Relaxed structures from a DFT study of the reaction B2H6(g) → BH3* + BH3(g) (dissociative adsorption) at the two atoms of one dimer (bare Ge and bare Ge) on otherwise H-covered Si(001)-2×1, with its top two layers of Ge

They can include metastable forms and reference structures, such as a clean host or a free molecule. Learned potentials proposed many of the starting structures, and made any amorphous part.

A slab (B2Ge32H52Si80), relaxed in r2SCAN+rVV10 with the first 64 atoms held:
166
Lattice="15.3748 0 0 0 15.3748 0 0 0 25" pbc="T T F"
H 1.922 0.789 6
H 5.766 0.789 6
H 9.609 0.789 6
H 13.453 0.789 6
H 1.922 3.055 6
H 5.766 3.055 6
H 9.609 3.055 6
H 13.453 3.055 6
H 1.922 4.633 6
H 5.766 4.633 6
H 9.609 4.633 6
H 13.453 4.633 6
H 1.922 6.899 6
H 5.766 6.899 6
H 9.609 6.899 6
H 13.453 6.899 6
H 1.922 8.476 6
H 5.766 8.476 6
H 9.609 8.476 6
H 13.453 8.476 6
H 1.922 10.742 6
H 5.766 10.742 6
H 9.609 10.742 6
H 13.453 10.742 6
H 1.922 12.32 6
H 5.766 12.32 6
H 9.609 12.32 6
H 13.453 12.32 6
H 1.922 14.586 6
H 5.766 14.586 6
H 9.609 14.586 6
H 13.453 14.586 6
Si 1.922 1.922 6.968
Si 5.766 1.922 6.968
Si 9.609 1.922 6.968
Si 13.453 1.922 6.968
Si 1.922 5.766 6.968
Si 5.766 5.766 6.968
Si 9.609 5.766 6.968
Si 13.453 5.766 6.968
Si 1.922 9.609 6.968
Si 5.766 9.609 6.968
Si 9.609 9.609 6.968
Si 13.453 9.609 6.968
Si 1.922 13.453 6.968
Si 5.766 13.453 6.968
Si 9.609 13.453 6.968
Si 13.453 13.453 6.968
Si 0 1.922 8.327
Si 3.844 1.922 8.327
Si 7.687 1.922 8.327
Si 11.531 1.922 8.327
Si 0 5.766 8.327
Si 3.844 5.766 8.327
Si 7.687 5.766 8.327
Si 11.531 5.766 8.327
Si 0 9.609 8.327
Si 3.844 9.609 8.327
Si 7.687 9.609 8.327
Si 11.531 9.609 8.327
Si 0 13.453 8.327
Si 3.844 13.453 8.327
Si 7.687 13.453 8.327
Si 11.531 13.453 8.327
Si 3.871 0 9.685
Si 7.663 0 9.685
Si 11.558 0 9.683
Si 15.351 0 9.682
Si 3.867 3.843 9.683
Si 7.664 3.845 9.686
Si 11.559 3.843 9.682
Si 15.346 3.845 9.685
Si 3.865 7.688 9.683
Si 7.663 7.688 9.681
Si 11.56 7.688 9.684
Si 15.347 7.688 9.683
Si 3.867 11.531 9.684
Si 7.663 11.529 9.687
Si 11.556 11.53 9.685
Si 15.345 11.53 9.686
Si 1.923 0 10.975
Si 9.611 0.001 10.974
Si 1.92 3.843 10.974
Si 9.614 3.841 10.975
Si 1.92 7.688 10.975
Si 9.608 7.688 10.971
Si 1.92 11.531 10.975
Si 9.61 11.529 10.981
Si 5.768 0 11.114
Si 13.456 0.001 11.107
Si 5.765 3.841 11.109
Si 13.45 3.849 11.116
Si 5.765 7.69 11.103
Si 13.456 7.687 11.113
Si 5.764 11.533 11.112
Si 13.449 11.525 11.116
Si 1.922 1.922 12.29
Si 9.613 1.921 12.292
Si 1.918 5.765 12.288
Si 9.648 5.769 12.286
Si 1.918 9.609 12.291
Si 9.639 9.601 12.299
Si 1.921 13.453 12.289
Si 9.615 13.455 12.288
Si 5.768 1.923 12.506
Si 13.453 1.921 12.496
Si 5.754 5.771 12.489
Si 13.431 5.769 12.508
Si 5.753 9.605 12.497
Si 13.43 9.604 12.509
Si 5.766 13.452 12.505
Si 13.454 13.455 12.494
Ge 0.082 1.922 13.799
Ge 3.759 1.921 13.802
Ge 7.776 1.926 13.806
Ge 11.452 1.93 13.801
Ge 7.768 5.73 13.771
Ge 0.073 5.764 13.792
Ge 3.756 5.763 13.802
Ge 0.072 9.609 13.793
Ge 3.753 9.612 13.81
Ge 7.759 9.641 13.799
Ge 11.454 13.45 13.798
Ge 0.082 13.453 13.798
Ge 3.758 13.453 13.802
Ge 7.777 13.459 13.799
Ge 11.447 5.875 13.85
Ge 11.447 9.497 13.853
Ge 8.738 7.681 14.806
Ge 0.682 0 15.123
Ge 3.157 0 15.125
Ge 8.382 0.002 15.127
Ge 10.858 0.001 15.122
Ge 0.678 3.846 15.121
Ge 3.154 3.841 15.124
Ge 8.413 3.844 15.124
Ge 10.888 3.882 15.1
Ge 0.665 7.686 15.116
Ge 3.138 7.684 15.119
Ge 0.674 11.529 15.12
Ge 3.149 11.535 15.128
Ge 8.423 11.547 15.118
Ge 10.897 11.497 15.095
Ge 11.145 7.685 15.544
H 5.809 9.548 16.371
H 0.086 -0.001 16.538
H 3.755 0 16.54
H 11.449 0 16.539
H 0.084 3.846 16.537
H 3.754 3.848 16.539
H 11.446 3.845 16.531
H 7.787 3.883 16.527
H 0.079 7.685 16.535
H 3.715 7.674 16.545
H 0.079 11.531 16.536
H 3.744 11.537 16.543
H 7.806 11.542 16.529
H 11.448 11.536 16.53
H 7.782 15.371 16.541
H 7.609 7.36 16.585
H 7.536 9.233 17.447
B 6.208 9.281 17.457
B 7.327 7.957 17.601
H 6.027 7.987 17.688
H 5.874 9.879 18.427
H 7.804 7.593 18.623

A slab (B2Ge32H52Si80), relaxed in r2SCAN+rVV10 with the first 64 atoms held:
166
Lattice="15.3748 0 0 0 15.3748 0 0 0 25" pbc="T T F"
H 1.922 0.789 6
H 5.766 0.789 6
H 9.609 0.789 6
H 13.453 0.789 6
H 1.922 3.055 6
H 5.766 3.055 6
H 9.609 3.055 6
H 13.453 3.055 6
H 1.922 4.633 6
H 5.766 4.633 6
H 9.609 4.633 6
H 13.453 4.633 6
H 1.922 6.899 6
H 5.766 6.899 6
H 9.609 6.899 6
H 13.453 6.899 6
H 1.922 8.476 6
H 5.766 8.476 6
H 9.609 8.476 6
H 13.453 8.476 6
H 1.922 10.742 6
H 5.766 10.742 6
H 9.609 10.742 6
H 13.453 10.742 6
H 1.922 12.32 6
H 5.766 12.32 6
H 9.609 12.32 6
H 13.453 12.32 6
H 1.922 14.586 6
H 5.766 14.586 6
H 9.609 14.586 6
H 13.453 14.586 6
Si 1.922 1.922 6.968
Si 5.766 1.922 6.968
Si 9.609 1.922 6.968
Si 13.453 1.922 6.968
Si 1.922 5.766 6.968
Si 5.766 5.766 6.968
Si 9.609 5.766 6.968
Si 13.453 5.766 6.968
Si 1.922 9.609 6.968
Si 5.766 9.609 6.968
Si 9.609 9.609 6.968
Si 13.453 9.609 6.968
Si 1.922 13.453 6.968
Si 5.766 13.453 6.968
Si 9.609 13.453 6.968
Si 13.453 13.453 6.968
Si 0 1.922 8.327
Si 3.844 1.922 8.327
Si 7.687 1.922 8.327
Si 11.531 1.922 8.327
Si 0 5.766 8.327
Si 3.844 5.766 8.327
Si 7.687 5.766 8.327
Si 11.531 5.766 8.327
Si 0 9.609 8.327
Si 3.844 9.609 8.327
Si 7.687 9.609 8.327
Si 11.531 9.609 8.327
Si 0 13.453 8.327
Si 3.844 13.453 8.327
Si 7.687 13.453 8.327
Si 11.531 13.453 8.327
Si 3.871 0 9.686
Si 7.663 0 9.685
Si 11.558 0 9.683
Si 15.351 0 9.683
Si 3.868 3.843 9.684
Si 7.664 3.845 9.686
Si 11.558 3.843 9.682
Si 15.347 3.844 9.685
Si 3.865 7.688 9.683
Si 7.663 7.688 9.681
Si 11.558 7.688 9.685
Si 15.347 7.687 9.682
Si 3.868 11.531 9.684
Si 7.663 11.53 9.687
Si 11.554 11.53 9.685
Si 15.345 11.531 9.684
Si 1.923 0 10.975
Si 9.611 0.001 10.974
Si 1.921 3.843 10.974
Si 9.614 3.841 10.976
Si 1.919 7.687 10.975
Si 9.606 7.688 10.973
Si 1.919 11.533 10.973
Si 9.608 11.527 10.984
Si 5.768 0.001 11.115
Si 13.456 0 11.108
Si 5.766 3.842 11.111
Si 13.451 3.847 11.113
Si 5.766 7.688 11.103
Si 13.456 7.688 11.112
Si 5.766 11.533 11.112
Si 13.449 11.528 11.113
Si 1.922 1.922 12.29
Si 9.613 1.921 12.292
Si 1.92 5.765 12.29
Si 9.647 5.769 12.289
Si 1.914 9.611 12.286
Si 9.635 9.6 12.305
Si 1.922 13.453 12.29
Si 9.615 13.455 12.289
Si 5.769 1.924 12.507
Si 13.453 1.921 12.496
Si 5.756 5.772 12.493
Si 13.431 5.766 12.503
Si 5.756 9.604 12.496
Si 13.428 9.609 12.504
Si 5.768 13.453 12.505
Si 13.453 13.454 12.496
Ge 0.083 1.922 13.799
Ge 3.76 1.922 13.802
Ge 7.777 1.926 13.807
Ge 11.453 1.93 13.801
Ge 7.769 5.734 13.779
Ge 0.071 5.761 13.788
Ge 3.757 5.763 13.807
Ge 11.452 5.876 13.845
Ge 0.068 9.614 13.788
Ge 3.752 9.614 13.799
Ge 7.755 9.641 13.813
Ge 11.453 13.447 13.801
Ge 0.083 13.453 13.799
Ge 3.76 13.454 13.803
Ge 7.778 13.455 13.8
Ge 11.449 9.5 13.85
Ge 8.75 7.681 14.814
Ge 0.682 0 15.123
Ge 3.157 0.001 15.126
Ge 8.382 0.001 15.127
Ge 10.858 0.001 15.122
Ge 0.678 3.847 15.121
Ge 3.154 3.841 15.128
Ge 8.416 3.843 15.125
Ge 10.892 3.883 15.097
Ge 0.652 7.688 15.108
Ge 3.122 7.69 15.106
Ge 0.676 11.528 15.121
Ge 3.152 11.533 15.125
Ge 8.417 11.549 15.131
Ge 10.892 11.495 15.099
Ge 11.162 7.686 15.537
H 0.086 -0.001 16.538
H 3.755 0.001 16.54
H 11.449 0 16.539
H 0.083 3.846 16.537
H 3.752 3.845 16.542
H 11.45 3.846 16.529
H 7.793 3.881 16.53
H 0.075 7.688 16.53
H 3.681 7.702 16.54
H 0.082 11.528 16.537
H 3.753 11.523 16.539
H 7.797 11.549 16.536
H 11.45 11.535 16.531
H 7.782 15.371 16.541
H 7.848 7.359 16.667
H 5.939 8.006 16.972
B 7.166 8.042 17.403
H 5.552 6.124 17.716
H 7.479 9.155 17.659
B 5.757 7.245 18.047
H 7.011 7.349 18.492
H 5.06 7.833 18.805

A slab (BGe32H49Si80), relaxed in r2SCAN+rVV10 with the first 64 atoms held:
162
Lattice="15.3748 0 0 0 15.3748 0 0 0 25" pbc="T T F"
H 1.922 0.789 6
H 5.766 0.789 6
H 9.609 0.789 6
H 13.453 0.789 6
H 1.922 3.055 6
H 5.766 3.055 6
H 9.609 3.055 6
H 13.453 3.055 6
H 1.922 4.633 6
H 5.766 4.633 6
H 9.609 4.633 6
H 13.453 4.633 6
H 1.922 6.899 6
H 5.766 6.899 6
H 9.609 6.899 6
H 13.453 6.899 6
H 1.922 8.476 6
H 5.766 8.476 6
H 9.609 8.476 6
H 13.453 8.476 6
H 1.922 10.742 6
H 5.766 10.742 6
H 9.609 10.742 6
H 13.453 10.742 6
H 1.922 12.32 6
H 5.766 12.32 6
H 9.609 12.32 6
H 13.453 12.32 6
H 1.922 14.586 6
H 5.766 14.586 6
H 9.609 14.586 6
H 13.453 14.586 6
Si 1.922 1.922 6.968
Si 5.766 1.922 6.968
Si 9.609 1.922 6.968
Si 13.453 1.922 6.968
Si 1.922 5.766 6.968
Si 5.766 5.766 6.968
Si 9.609 5.766 6.968
Si 13.453 5.766 6.968
Si 1.922 9.609 6.968
Si 5.766 9.609 6.968
Si 9.609 9.609 6.968
Si 13.453 9.609 6.968
Si 1.922 13.453 6.968
Si 5.766 13.453 6.968
Si 9.609 13.453 6.968
Si 13.453 13.453 6.968
Si 0 1.922 8.327
Si 3.844 1.922 8.327
Si 7.687 1.922 8.327
Si 11.531 1.922 8.327
Si 0 5.766 8.327
Si 3.844 5.766 8.327
Si 7.687 5.766 8.327
Si 11.531 5.766 8.327
Si 0 9.609 8.327
Si 3.844 9.609 8.327
Si 7.687 9.609 8.327
Si 11.531 9.609 8.327
Si 0 13.453 8.327
Si 3.844 13.453 8.327
Si 7.687 13.453 8.327
Si 11.531 13.453 8.327
Si 3.867 0 9.683
Si 7.659 0 9.684
Si 11.556 0 9.685
Si 15.348 0 9.686
Si 3.87 3.843 9.683
Si 7.662 3.847 9.688
Si 11.556 3.845 9.685
Si 15.355 3.842 9.682
Si 3.869 7.687 9.683
Si 7.655 7.687 9.685
Si 11.555 7.687 9.682
Si 15.354 7.687 9.681
Si 3.87 11.531 9.683
Si 7.662 11.528 9.688
Si 11.556 11.53 9.685
Si 15.355 11.532 9.681
Si 1.921 0 10.976
Si 9.607 0 10.974
Si 1.924 3.843 10.976
Si 9.613 3.844 10.983
Si 1.923 7.687 10.976
Si 9.608 7.687 10.972
Si 1.924 11.532 10.976
Si 9.613 11.53 10.984
Si 5.762 0 11.11
Si 13.45 0 11.115
Si 5.762 3.845 11.113
Si 13.457 3.835 11.104
Si 5.759 7.687 11.115
Si 13.454 7.687 11.1
Si 5.762 11.53 11.113
Si 13.457 11.54 11.104
Si 1.922 1.922 12.29
Si 9.605 1.919 12.293
Si 1.925 5.765 12.29
Si 9.574 5.778 12.302
Si 1.925 9.61 12.29
Si 9.574 9.596 12.302
Si 1.922 13.453 12.29
Si 9.605 13.455 12.293
Si 5.762 1.921 12.499
Si 13.453 1.922 12.507
Si 5.762 5.764 12.503
Si 13.475 5.762 12.479
Si 5.763 9.611 12.503
Si 13.476 9.612 12.479
Si 5.762 13.454 12.499
Si 13.453 13.453 12.507
Ge 0.085 1.922 13.803
Ge 3.758 1.924 13.803
Ge 7.765 1.926 13.8
Ge 11.443 1.923 13.805
Ge 11.483 5.718 13.792
Ge 0.089 5.763 13.802
Ge 3.758 5.77 13.806
Ge 7.746 5.82 13.834
Ge 0.089 9.611 13.802
Ge 3.758 9.605 13.806
Ge 7.747 9.553 13.835
Ge 11.484 9.659 13.792
Ge 7.765 13.448 13.8
Ge 0.085 13.453 13.803
Ge 3.758 13.452 13.803
Ge 11.443 13.454 13.804
Ge 10.541 7.689 14.755
Ge 0.685 0 15.126
Ge 3.16 0 15.125
Ge 8.361 0 15.123
Ge 10.837 0.001 15.13
Ge 0.687 3.842 15.127
Ge 3.162 3.846 15.128
Ge 10.799 3.831 15.135
Ge 8.325 3.862 15.12
Ge 0.683 7.687 15.122
Ge 3.158 7.688 15.136
Ge 0.687 11.533 15.127
Ge 3.162 11.529 15.128
Ge 8.326 11.511 15.121
Ge 10.799 11.545 15.135
Ge 8.114 7.686 15.376
H 0.085 0 16.539
H 3.756 0.001 16.54
H 7.767 0 16.538
H 11.437 0.001 16.543
H 0.082 3.846 16.537
H 3.757 3.844 16.542
H 7.759 3.83 16.543
H 11.429 3.868 16.532
H 0.069 7.687 16.529
H 0.082 11.528 16.537
H 3.757 11.532 16.542
H 7.76 11.544 16.544
H 11.429 11.508 16.533
H 3.738 7.688 16.552
H 6.267 7.673 17.167
B 7.465 7.684 17.357
H 7.921 6.664 17.814
H 7.903 8.712 17.812

A slab (BGe32H49Si80), relaxed in r2SCAN+rVV10 with the first 64 atoms held:
162
Lattice="15.3748 0 0 0 15.3748 0 0 0 25" pbc="T T F"
H 1.922 0.789 6
H 5.766 0.789 6
H 9.609 0.789 6
H 13.453 0.789 6
H 1.922 3.055 6
H 5.766 3.055 6
H 9.609 3.055 6
H 13.453 3.055 6
H 1.922 4.633 6
H 5.766 4.633 6
H 9.609 4.633 6
H 13.453 4.633 6
H 1.922 6.899 6
H 5.766 6.899 6
H 9.609 6.899 6
H 13.453 6.899 6
H 1.922 8.476 6
H 5.766 8.476 6
H 9.609 8.476 6
H 13.453 8.476 6
H 1.922 10.742 6
H 5.766 10.742 6
H 9.609 10.742 6
H 13.453 10.742 6
H 1.922 12.32 6
H 5.766 12.32 6
H 9.609 12.32 6
H 13.453 12.32 6
H 1.922 14.586 6
H 5.766 14.586 6
H 9.609 14.586 6
H 13.453 14.586 6
Si 1.922 1.922 6.968
Si 5.766 1.922 6.968
Si 9.609 1.922 6.968
Si 13.453 1.922 6.968
Si 1.922 5.766 6.968
Si 5.766 5.766 6.968
Si 9.609 5.766 6.968
Si 13.453 5.766 6.968
Si 1.922 9.609 6.968
Si 5.766 9.609 6.968
Si 9.609 9.609 6.968
Si 13.453 9.609 6.968
Si 1.922 13.453 6.968
Si 5.766 13.453 6.968
Si 9.609 13.453 6.968
Si 13.453 13.453 6.968
Si 0 1.922 8.327
Si 3.844 1.922 8.327
Si 7.687 1.922 8.327
Si 11.531 1.922 8.327
Si 0 5.766 8.327
Si 3.844 5.766 8.327
Si 7.687 5.766 8.327
Si 11.531 5.766 8.327
Si 0 9.609 8.327
Si 3.844 9.609 8.327
Si 7.687 9.609 8.327
Si 11.531 9.609 8.327
Si 0 13.453 8.327
Si 3.844 13.453 8.327
Si 7.687 13.453 8.327
Si 11.531 13.453 8.327
Si 3.867 0 9.683
Si 7.659 0 9.684
Si 11.555 0 9.685
Si 15.347 0 9.686
Si 3.869 3.843 9.683
Si 7.662 3.846 9.688
Si 11.558 3.845 9.685
Si 15.354 3.843 9.683
Si 3.868 7.687 9.682
Si 7.655 7.687 9.684
Si 11.557 7.687 9.681
Si 15.354 7.687 9.682
Si 3.869 11.532 9.683
Si 7.662 11.528 9.688
Si 11.557 11.53 9.686
Si 15.354 11.532 9.682
Si 1.921 0 10.976
Si 9.607 0 10.974
Si 1.924 3.844 10.976
Si 9.614 3.842 10.981
Si 1.924 7.687 10.977
Si 9.61 7.687 10.969
Si 1.924 11.531 10.976
Si 9.613 11.531 10.983
Si 5.761 0 11.11
Si 13.45 0 11.115
Si 5.762 3.844 11.112
Si 13.457 3.837 11.107
Si 5.758 7.688 11.113
Si 13.454 7.687 11.102
Si 5.762 11.531 11.112
Si 13.457 11.538 11.107
Si 1.921 1.922 12.291
Si 9.604 1.919 12.294
Si 1.926 5.766 12.291
Si 9.577 5.777 12.296
Si 1.925 9.61 12.291
Si 9.576 9.596 12.298
Si 1.921 13.453 12.29
Si 9.604 13.455 12.293
Si 5.761 1.921 12.499
Si 13.453 1.923 12.507
Si 5.762 5.763 12.5
Si 13.474 5.766 12.485
Si 5.761 9.612 12.5
Si 13.474 9.609 12.485
Si 5.761 13.454 12.499
Si 13.453 13.452 12.507
Ge 0.085 1.922 13.804
Ge 3.758 1.924 13.803
Ge 7.764 1.926 13.801
Ge 11.442 1.923 13.805
Ge 11.477 5.723 13.795
Ge 0.091 5.765 13.805
Ge 3.76 5.77 13.807
Ge 7.75 5.82 13.823
Ge 0.091 9.609 13.805
Ge 3.76 9.606 13.806
Ge 7.748 9.552 13.827
Ge 11.478 9.655 13.796
Ge 7.764 13.447 13.801
Ge 0.085 13.453 13.804
Ge 3.758 13.452 13.803
Ge 11.442 13.454 13.804
Ge 10.522 7.69 14.767
Ge 0.685 0 15.127
Ge 3.16 0.001 15.125
Ge 8.36 -0.001 15.124
Ge 10.836 0.001 15.13
Ge 0.689 3.842 15.128
Ge 3.164 3.847 15.129
Ge 10.797 3.832 15.133
Ge 8.324 3.866 15.117
Ge 0.692 7.688 15.127
Ge 3.168 7.688 15.139
Ge 0.689 11.533 15.128
Ge 3.164 11.529 15.128
Ge 8.323 11.508 15.118
Ge 10.797 11.546 15.133
Ge 8.088 7.684 15.373
H 0.085 0 16.539
H 3.757 0.001 16.539
H 7.766 -0.001 16.54
H 11.436 0 16.543
H 0.084 3.845 16.538
H 3.759 3.844 16.542
H 7.758 3.843 16.541
H 11.425 3.868 16.532
H 0.079 7.687 16.535
H 0.084 11.529 16.538
H 3.759 11.532 16.542
H 7.759 11.536 16.542
H 11.426 11.509 16.532
H 3.759 7.691 16.551
H 6.499 6.727 17.195
B 7.257 7.666 17.304
H 6.731 8.754 17.343
H 8.174 7.501 18.067

A slab (BGe32H49Si80), relaxed in r2SCAN+rVV10 with the first 64 atoms held:
162
Lattice="15.3748 0 0 0 15.3748 0 0 0 25" pbc="T T F"
H 1.922 0.789 6
H 5.766 0.789 6
H 9.609 0.789 6
H 13.453 0.789 6
H 1.922 3.055 6
H 5.766 3.055 6
H 9.609 3.055 6
H 13.453 3.055 6
H 1.922 4.633 6
H 5.766 4.633 6
H 9.609 4.633 6
H 13.453 4.633 6
H 1.922 6.899 6
H 5.766 6.899 6
H 9.609 6.899 6
H 13.453 6.899 6
H 1.922 8.476 6
H 5.766 8.476 6
H 9.609 8.476 6
H 13.453 8.476 6
H 1.922 10.742 6
H 5.766 10.742 6
H 9.609 10.742 6
H 13.453 10.742 6
H 1.922 12.32 6
H 5.766 12.32 6
H 9.609 12.32 6
H 13.453 12.32 6
H 1.922 14.586 6
H 5.766 14.586 6
H 9.609 14.586 6
H 13.453 14.586 6
Si 1.922 1.922 6.968
Si 5.766 1.922 6.968
Si 9.609 1.922 6.968
Si 13.453 1.922 6.968
Si 1.922 5.766 6.968
Si 5.766 5.766 6.968
Si 9.609 5.766 6.968
Si 13.453 5.766 6.968
Si 1.922 9.609 6.968
Si 5.766 9.609 6.968
Si 9.609 9.609 6.968
Si 13.453 9.609 6.968
Si 1.922 13.453 6.968
Si 5.766 13.453 6.968
Si 9.609 13.453 6.968
Si 13.453 13.453 6.968
Si 0 1.922 8.327
Si 3.844 1.922 8.327
Si 7.687 1.922 8.327
Si 11.531 1.922 8.327
Si 0 5.766 8.327
Si 3.844 5.766 8.327
Si 7.687 5.766 8.327
Si 11.531 5.766 8.327
Si 0 9.609 8.327
Si 3.844 9.609 8.327
Si 7.687 9.609 8.327
Si 11.531 9.609 8.327
Si 0 13.453 8.327
Si 3.844 13.453 8.327
Si 7.687 13.453 8.327
Si 11.531 13.453 8.327
Si 3.868 0 9.684
Si 7.662 0 9.685
Si 11.555 0 9.685
Si 15.348 0 9.685
Si 3.87 3.844 9.685
Si 7.655 3.841 9.677
Si 11.561 3.842 9.679
Si 15.351 3.844 9.684
Si 3.874 7.687 9.687
Si 7.666 7.687 9.691
Si 11.551 7.687 9.688
Si 15.349 7.687 9.688
Si 3.87 11.53 9.685
Si 7.655 11.534 9.677
Si 11.561 11.533 9.679
Si 15.351 11.531 9.684
Si 1.921 0 10.976
Si 9.609 0 10.979
Si 1.923 3.844 10.976
Si 9.606 3.831 10.952
Si 1.924 7.687 10.977
Si 9.612 7.687 10.993
Si 1.923 11.53 10.976
Si 9.606 11.544 10.951
Si 5.765 0 11.11
Si 13.451 0 11.114
Si 5.766 3.847 11.114
Si 13.454 3.842 11.11
Si 5.769 7.687 11.121
Si 13.447 7.687 11.115
Si 5.766 11.528 11.114
Si 13.454 11.533 11.11
Si 1.922 1.922 12.29
Si 9.607 1.925 12.287
Si 9.6 5.736 12.278
Si 1.926 5.766 12.292
Si 1.926 9.609 12.292
Si 9.6 9.639 12.278
Si 9.607 13.45 12.287
Si 1.922 13.453 12.29
Si 5.764 1.922 12.499
Si 13.453 1.923 12.504
Si 5.778 5.763 12.513
Si 13.461 5.763 12.503
Si 5.778 9.612 12.513
Si 13.461 9.611 12.503
Si 5.764 13.453 12.499
Si 13.453 13.452 12.504
Ge 0.085 1.922 13.803
Ge 3.76 1.922 13.801
Ge 7.769 1.924 13.798
Ge 11.444 1.922 13.801
Ge 11.444 5.686 13.791
Ge 0.09 5.766 13.807
Ge 3.765 5.766 13.804
Ge 7.788 5.773 13.818
Ge 0.09 9.609 13.807
Ge 3.765 9.609 13.804
Ge 7.788 9.601 13.818
Ge 11.444 9.689 13.791
Ge 0.085 13.452 13.803
Ge 3.76 13.453 13.801
Ge 7.769 13.45 13.798
Ge 11.444 13.453 13.801
Ge 10.621 7.688 14.821
Ge 0.685 0 15.125
Ge 3.16 0 15.124
Ge 8.367 0 15.118
Ge 10.841 0 15.12
Ge 0.688 3.842 15.128
Ge 3.162 3.844 15.126
Ge 8.35 3.839 15.139
Ge 0.689 7.687 15.13
Ge 3.164 7.687 15.129
Ge 0.688 11.533 15.128
Ge 3.162 11.531 15.126
Ge 8.35 11.535 15.139
Ge 10.82 3.812 15.161
Ge 10.82 11.563 15.161
Ge 8.147 7.687 15.262
H 0.087 0 16.54
H 3.757 0 16.539
H 7.771 0 16.533
H 11.44 0 16.534
H 0.088 3.842 16.541
H 3.758 3.841 16.541
H 0.087 7.687 16.542
H 3.759 7.688 16.543
H 10.899 7.688 16.495
H 0.088 11.532 16.541
H 3.758 11.535 16.541
H 7.757 3.823 16.554
H 11.445 3.831 16.561
H 11.445 11.545 16.561
H 7.757 11.551 16.554
B 9.562 7.687 16.865
H 9.522 6.64 17.441
H 9.521 8.735 17.441

A slab (BGe32H49Si80), relaxed in r2SCAN+rVV10 with the first 64 atoms held:
162
Lattice="15.3748 0 0 0 15.3748 0 0 0 25" pbc="T T F"
H 1.922 0.789 6
H 5.766 0.789 6
H 9.609 0.789 6
H 13.453 0.789 6
H 1.922 3.055 6
H 5.766 3.055 6
H 9.609 3.055 6
H 13.453 3.055 6
H 1.922 4.633 6
H 5.766 4.633 6
H 9.609 4.633 6
H 13.453 4.633 6
H 1.922 6.899 6
H 5.766 6.899 6
H 9.609 6.899 6
H 13.453 6.899 6
H 1.922 8.476 6
H 5.766 8.476 6
H 9.609 8.476 6
H 13.453 8.476 6
H 1.922 10.742 6
H 5.766 10.742 6
H 9.609 10.742 6
H 13.453 10.742 6
H 1.922 12.32 6
H 5.766 12.32 6
H 9.609 12.32 6
H 13.453 12.32 6
H 1.922 14.586 6
H 5.766 14.586 6
H 9.609 14.586 6
H 13.453 14.586 6
Si 1.922 1.922 6.968
Si 5.766 1.922 6.968
Si 9.609 1.922 6.968
Si 13.453 1.922 6.968
Si 1.922 5.766 6.968
Si 5.766 5.766 6.968
Si 9.609 5.766 6.968
Si 13.453 5.766 6.968
Si 1.922 9.609 6.968
Si 5.766 9.609 6.968
Si 9.609 9.609 6.968
Si 13.453 9.609 6.968
Si 1.922 13.453 6.968
Si 5.766 13.453 6.968
Si 9.609 13.453 6.968
Si 13.453 13.453 6.968
Si 0 1.922 8.327
Si 3.844 1.922 8.327
Si 7.687 1.922 8.327
Si 11.531 1.922 8.327
Si 0 5.766 8.327
Si 3.844 5.766 8.327
Si 7.687 5.766 8.327
Si 11.531 5.766 8.327
Si 0 9.609 8.327
Si 3.844 9.609 8.327
Si 7.687 9.609 8.327
Si 11.531 9.609 8.327
Si 0 13.453 8.327
Si 3.844 13.453 8.327
Si 7.687 13.453 8.327
Si 11.531 13.453 8.327
Si 3.87 0 9.685
Si 7.664 0 9.685
Si 11.556 0 9.685
Si 15.35 0 9.684
Si 3.867 3.844 9.684
Si 7.658 3.842 9.679
Si 11.564 3.841 9.677
Si 15.348 3.844 9.685
Si 3.87 7.687 9.688
Si 7.668 7.687 9.688
Si 11.553 7.687 9.692
Si 15.345 7.687 9.687
Si 3.867 11.531 9.684
Si 7.658 11.533 9.679
Si 11.564 11.534 9.677
Si 15.348 11.531 9.685
Si 1.922 0 10.976
Si 9.61 0 10.979
Si 1.921 3.844 10.976
Si 9.613 3.831 10.951
Si 1.92 7.687 10.977
Si 9.607 7.687 10.994
Si 1.921 11.53 10.976
Si 9.613 11.544 10.951
Si 5.768 0 11.114
Si 13.454 0 11.11
Si 5.764 3.841 11.11
Si 13.453 3.847 11.114
Si 5.772 7.687 11.115
Si 13.45 7.687 11.121
Si 5.764 11.533 11.11
Si 13.453 11.528 11.114
Si 1.922 1.922 12.29
Si 9.612 1.925 12.287
Si 9.619 5.736 12.278
Si 1.918 5.766 12.292
Si 1.919 9.609 12.292
Si 9.619 9.639 12.278
Si 9.612 13.45 12.287
Si 1.922 13.453 12.29
Si 5.766 1.923 12.504
Si 13.454 1.922 12.499
Si 5.757 5.763 12.503
Si 13.441 5.763 12.513
Si 5.757 9.612 12.503
Si 13.441 9.611 12.513
Si 5.766 13.452 12.504
Si 13.454 13.453 12.499
Ge 0.084 1.922 13.801
Ge 3.759 1.922 13.803
Ge 7.775 1.922 13.801
Ge 11.45 1.925 13.798
Ge 7.774 5.684 13.79
Ge 0.08 5.766 13.803
Ge 3.755 5.765 13.806
Ge 11.43 5.775 13.818
Ge 0.08 9.608 13.804
Ge 3.755 9.609 13.806
Ge 11.431 9.6 13.818
Ge 7.774 9.69 13.79
Ge 0.084 13.452 13.801
Ge 3.759 13.453 13.803
Ge 7.775 13.453 13.801
Ge 11.449 13.45 13.798
Ge 8.596 7.687 14.818
Ge 0.683 0 15.124
Ge 3.159 0 15.125
Ge 8.378 0 15.12
Ge 10.852 0 15.118
Ge 0.681 3.844 15.126
Ge 3.156 3.842 15.128
Ge 10.869 3.84 15.139
Ge 0.681 7.687 15.128
Ge 3.156 7.687 15.129
Ge 0.682 11.53 15.126
Ge 3.156 11.533 15.128
Ge 10.869 11.535 15.139
Ge 8.399 3.812 15.161
Ge 8.399 11.563 15.161
Ge 11.065 7.688 15.264
H 0.087 -0.001 16.539
H 3.757 0 16.54
H 7.778 -0.001 16.534
H 11.448 0 16.533
H 0.085 3.84 16.54
H 3.756 3.843 16.541
H 0.085 7.687 16.542
H 3.756 7.688 16.543
H 8.312 7.686 16.493
H 0.086 11.534 16.541
H 3.756 11.532 16.541
H 7.773 3.83 16.561
H 11.463 3.825 16.553
H 7.774 11.544 16.561
H 11.462 11.551 16.553
B 9.646 7.688 16.866
H 9.684 6.64 17.441
H 9.683 8.735 17.441
